Relaxed structures: P-31c Ti6O(0001) on F-43m BN(111)A

1 cell of Ti6O(0001) on 4 of BN(111)A, with [2-1-10] along [10-1]; the film is strained by +0.2% and +0.2% in the plane and +0.1% along its normal. The learned potential PET-MAD placed the film on the substrate, for up to three pairs of terminations. DFT then relaxed up to 6 Å on each side of the interface, with the rest of the substrate held and the rest of the film rigid, and the same atoms of each slab alone.

The interface (36 B, 36 N, 3 O and 18 Ti atoms), relaxed in r2SCAN+rVV10:
93
Lattice="5.1061 0 0 2.5531 4.422 0 0 0 46.08" pbc="T T F"
N 0.009 0.008 6.955
N 2.545 0.007 6.957
N 1.276 2.204 6.959
B 1.278 0.739 7.374
B 3.83 0.449 7.457
B 2.302 3.096 7.454
B 5.358 3.095 7.458
N 1.278 0.737 9.027
N 3.831 0.761 8.985
N 2.576 2.936 8.985
N 5.086 2.936 8.985
B 2.543 1.467 9.506
B 5.119 1.468 9.506
B 3.831 3.698 9.506
B 6.385 3.684 9.525
N 2.553 1.474 11.069
N 5.106 1.474 11.069
N 3.83 3.685 11.069
N 6.383 3.685 11.069
B 0 0 11.59
B 2.553 0 11.59
B 1.277 2.211 11.59
B 3.83 2.211 11.59
N 0 0 13.154
N 2.553 0 13.154
N 1.277 2.211 13.154
N 3.83 2.211 13.154
B 1.276 0.737 13.675
B 3.83 0.737 13.675
B 2.553 2.948 13.675
B 5.106 2.948 13.675
N 1.276 0.737 15.238
N 3.83 0.737 15.238
N 2.553 2.948 15.238
N 5.106 2.948 15.238
B 2.553 1.474 15.76
B 5.106 1.474 15.76
B 3.83 3.685 15.76
B 6.383 3.685 15.76
N 2.553 1.474 17.323
N 5.106 1.474 17.323
N 3.83 3.685 17.323
N 6.383 3.685 17.323
B 0 0 17.844
B 2.553 0 17.844
B 1.277 2.211 17.844
B 3.83 2.211 17.844
N 0 0 19.408
N 2.553 0 19.408
N 1.277 2.211 19.408
N 3.83 2.211 19.408
B 1.276 0.737 19.929
B 3.83 0.737 19.929
B 2.553 2.948 19.929
B 5.106 2.948 19.929
N 1.27 0.728 21.488
N 3.825 0.735 21.497
N 2.554 2.937 21.498
N 5.117 2.95 21.493
B 2.534 1.456 22.01
B 5.101 1.478 22.006
B 3.835 3.671 22.011
B 6.402 3.69 22.012
N 2.515 1.441 23.609
N 5.099 1.486 23.551
N 3.846 3.654 23.56
N 6.43 3.699 23.612
B 0.124 0.052 24.124
B 3.777 2.179 24.096
B 6.345 2.241 24.079
B 5.127 4.352 24.094
N 0.388 0.281 25.665
Ti 2.139 1.191 25.96
Ti 6.501 3.729 26.042
Ti 4.608 2.038 26.318
Ti 3.398 3.946 28.105
Ti 3.398 0.852 28.443
Ti 6.125 2.387 28.462
O 2.742 2.471 29.567
Ti 1.901 0.972 30.822
Ti 4.394 2.483 30.781
Ti 7.027 3.918 30.812
Ti 3.592 0.981 33.05
Ti 6.117 2.434 33.048
Ti 3.564 3.946 33.047
O 5.273 0.978 34.284
Ti 1.851 0.989 35.498
Ti 4.435 2.444 35.496
Ti 6.983 3.945 35.497
Ti 3.538 1.033 37.719
Ti 6.182 2.46 37.728
Ti 3.545 3.88 37.719
O 2.721 2.46 38.727

The strained slab of P-31c Ti6O(0001) alone (3 O and 18 Ti atoms), relaxed in r2SCAN+rVV10:
21
Lattice="5.1061 0 0 2.5531 4.422 0 0 0 25.6" pbc="T T F"
Ti 1.734 0.42 6.517
Ti 4.307 1.908 6.523
Ti 6.841 3.394 6.516
Ti 3.427 0.457 8.682
Ti 6.025 1.908 8.681
Ti 3.432 3.359 8.683
O 2.594 1.908 9.933
Ti 1.758 0.443 11.16
Ti 4.279 1.911 11.16
Ti 6.854 3.361 11.163
Ti 3.462 0.435 13.406
Ti 5.987 1.888 13.404
Ti 3.434 3.4 13.403
O 5.144 0.432 14.64
Ti 1.721 0.443 15.854
Ti 4.305 1.898 15.852
Ti 6.853 3.399 15.854
Ti 3.408 0.487 18.075
Ti 6.052 1.914 18.084
Ti 3.415 3.335 18.075
O 2.592 1.915 19.083

The interface (36 B, 36 N, 3 O and 18 Ti atoms), relaxed in r2SCAN+rVV10:
93
Lattice="5.1061 0 0 2.5531 4.422 0 0 0 46.08" pbc="T T F"
B 5.101 2.946 6.896
N 5.106 0 7.613
N 3.9 2.254 7.588
N 6.309 2.256 7.598
N 5.106 4.34 7.593
B 1.223 0.707 7.992
B 3.883 0.707 7.989
B 2.553 3.011 7.992
B 5.117 2.956 8.461
N 1.283 0.735 9.717
N 3.827 0.738 9.717
N 2.552 2.942 9.717
N 5.104 2.949 9.87
B 2.556 1.473 10.229
B 5.107 1.438 10.272
B 3.797 3.699 10.276
B 6.413 3.703 10.275
N 2.553 1.474 11.827
N 5.106 1.474 11.827
N 3.83 3.685 11.827
N 6.383 3.685 11.827
B 0 0 12.348
B 2.553 0 12.348
B 1.277 2.211 12.348
B 3.83 2.211 12.348
N 0 0 13.911
N 2.553 0 13.911
N 1.277 2.211 13.911
N 3.83 2.211 13.911
B 1.276 0.737 14.432
B 3.83 0.737 14.432
B 2.553 2.948 14.432
B 5.106 2.948 14.432
N 1.276 0.737 15.996
N 3.83 0.737 15.996
N 2.553 2.948 15.996
N 5.106 2.948 15.996
B 2.553 1.474 16.517
B 5.106 1.474 16.517
B 3.83 3.685 16.517
B 6.383 3.685 16.517
N 2.553 1.474 18.081
N 5.106 1.474 18.081
N 3.83 3.685 18.081
N 6.383 3.685 18.081
B 0 0 18.602
B 2.553 0 18.602
B 1.277 2.211 18.602
B 3.83 2.211 18.602
N 0 0 20.165
N 2.553 0 20.165
N 1.277 2.211 20.165
N 3.83 2.211 20.165
B 1.276 0.737 20.686
B 3.83 0.737 20.686
B 2.553 2.948 20.686
B 5.106 2.948 20.686
N 5.109 2.949 22.241
N 1.275 0.741 22.25
N 3.824 0.738 22.25
N 2.557 2.955 22.256
B 2.551 1.48 22.74
B 5.101 1.468 22.77
B 3.832 3.692 22.779
B 6.388 3.69 22.781
N 2.553 1.479 24.332
N 5.102 1.517 24.307
N 3.87 3.669 24.337
N 6.348 3.665 24.343
B 2.555 0 24.773
B 3.839 2.215 24.774
B 6.367 2.209 24.774
Ti 5.125 0.05 25.728
Ti 2.545 1.486 26.693
Ti 5.11 2.995 26.677
Ti 1.653 0.015 28.781
Ti 4.288 1.446 28.782
Ti 6.822 3.066 28.767
O 3.338 0.04 30.012
Ti 5.05 0.045 31.22
Ti 2.518 1.493 31.242
Ti 5.086 3.001 31.249
Ti 1.657 0.016 33.478
Ti 4.21 1.528 33.477
Ti 6.791 2.985 33.479
O 3.366 2.982 34.714
Ti 5.081 0.026 35.926
Ti 2.523 1.527 35.927
Ti 5.05 2.993 35.928
Ti 4.191 1.462 38.149
Ti 6.737 3.037 38.149
Ti 1.722 0.042 38.158
O 3.367 0.042 39.156

The interface (36 B, 36 N, 3 O and 18 Ti atoms), relaxed in r2SCAN+rVV10:
93
Lattice="5.1061 0 0 2.5531 4.422 0 0 0 44.8" pbc="T T F"
N 0.009 0.008 6.729
N 2.545 0.007 6.731
N 1.276 2.204 6.732
B 1.278 0.739 7.147
B 3.83 0.449 7.23
B 2.302 3.096 7.227
B 5.358 3.095 7.231
N 1.278 0.737 8.801
N 3.831 0.761 8.759
N 2.576 2.936 8.758
N 5.086 2.936 8.758
B 2.543 1.467 9.279
B 5.119 1.468 9.279
B 3.831 3.698 9.279
B 6.385 3.684 9.298
N 2.553 1.474 10.842
N 5.106 1.474 10.842
N 3.83 3.685 10.842
N 6.383 3.685 10.842
B 0 0 11.364
B 2.553 0 11.364
B 1.277 2.211 11.364
B 3.83 2.211 11.364
N 0 0 12.927
N 2.553 0 12.927
N 1.277 2.211 12.927
N 3.83 2.211 12.927
B 1.276 0.737 13.448
B 3.83 0.737 13.448
B 2.553 2.948 13.448
B 5.106 2.948 13.448
N 1.276 0.737 15.012
N 3.83 0.737 15.012
N 2.553 2.948 15.012
N 5.106 2.948 15.012
B 2.553 1.474 15.533
B 5.106 1.474 15.533
B 3.83 3.685 15.533
B 6.383 3.685 15.533
N 2.553 1.474 17.096
N 5.106 1.474 17.096
N 3.83 3.685 17.096
N 6.383 3.685 17.096
B 0 0 17.617
B 2.553 0 17.617
B 1.277 2.211 17.617
B 3.83 2.211 17.617
N 0 0 19.181
N 2.553 0 19.181
N 1.277 2.211 19.181
N 3.83 2.211 19.181
B 1.276 0.737 19.702
B 3.83 0.737 19.702
B 2.553 2.948 19.702
B 5.106 2.948 19.702
N 1.283 0.743 21.274
N 3.829 0.738 21.26
N 5.097 2.945 21.262
N 2.553 2.953 21.271
B 2.567 1.486 21.786
B 5.107 1.466 21.799
B 3.825 3.693 21.783
B 6.37 3.681 21.765
N 6.346 3.682 23.311
N 2.586 1.495 23.407
N 5.113 1.458 23.355
N 3.827 3.706 23.377
B 2.551 0.021 23.701
B 3.911 2.241 23.902
B 6.375 2.207 23.901
B 7.585 4.403 23.926
O 4.168 2.377 25.36
N 7.331 4.23 25.409
Ti 6.175 2.559 26.183
Ti 3.681 0.938 26.617
Ti 3.692 3.912 26.613
Ti 5.388 1.007 28.778
Ti 2.717 2.435 28.755
Ti 5.354 3.88 28.797
O 1.966 0.934 30.014
Ti 3.631 0.947 31.249
Ti 6.229 2.408 31.244
Ti 3.665 3.921 31.243
Ti 5.344 0.97 33.491
Ti 2.83 2.432 33.494
Ti 5.352 3.874 33.49
O 4.506 2.425 34.728
Ti 3.665 0.972 35.932
Ti 6.186 2.433 35.932
Ti 3.669 3.885 35.934
Ti 5.37 0.954 38.123
Ti 2.795 2.426 38.125
Ti 5.367 3.912 38.13

The strained slab of P-31c Ti6O(0001) alone (3 O and 18 Ti atoms), relaxed in r2SCAN+rVV10:
21
Lattice="5.1061 0 0 2.5531 4.422 0 0 0 25.6" pbc="T T F"
O 4.519 2.396 6.529
Ti 3.701 0.953 7.512
Ti 6.175 2.395 7.514
Ti 3.686 3.821 7.514
Ti 5.394 0.922 9.724
Ti 2.817 2.369 9.726
Ti 5.356 3.881 9.728
O 1.968 0.918 10.963
Ti 3.644 0.913 12.199
Ti 6.242 2.375 12.194
Ti 3.678 3.887 12.194
Ti 5.357 0.937 14.441
Ti 2.842 2.398 14.444
Ti 5.365 3.84 14.44
O 4.519 2.392 15.678
Ti 3.677 0.938 16.882
Ti 6.199 2.4 16.882
Ti 3.682 3.852 16.884
Ti 5.383 0.92 19.073
Ti 2.808 2.392 19.075
Ti 5.38 3.878 19.08
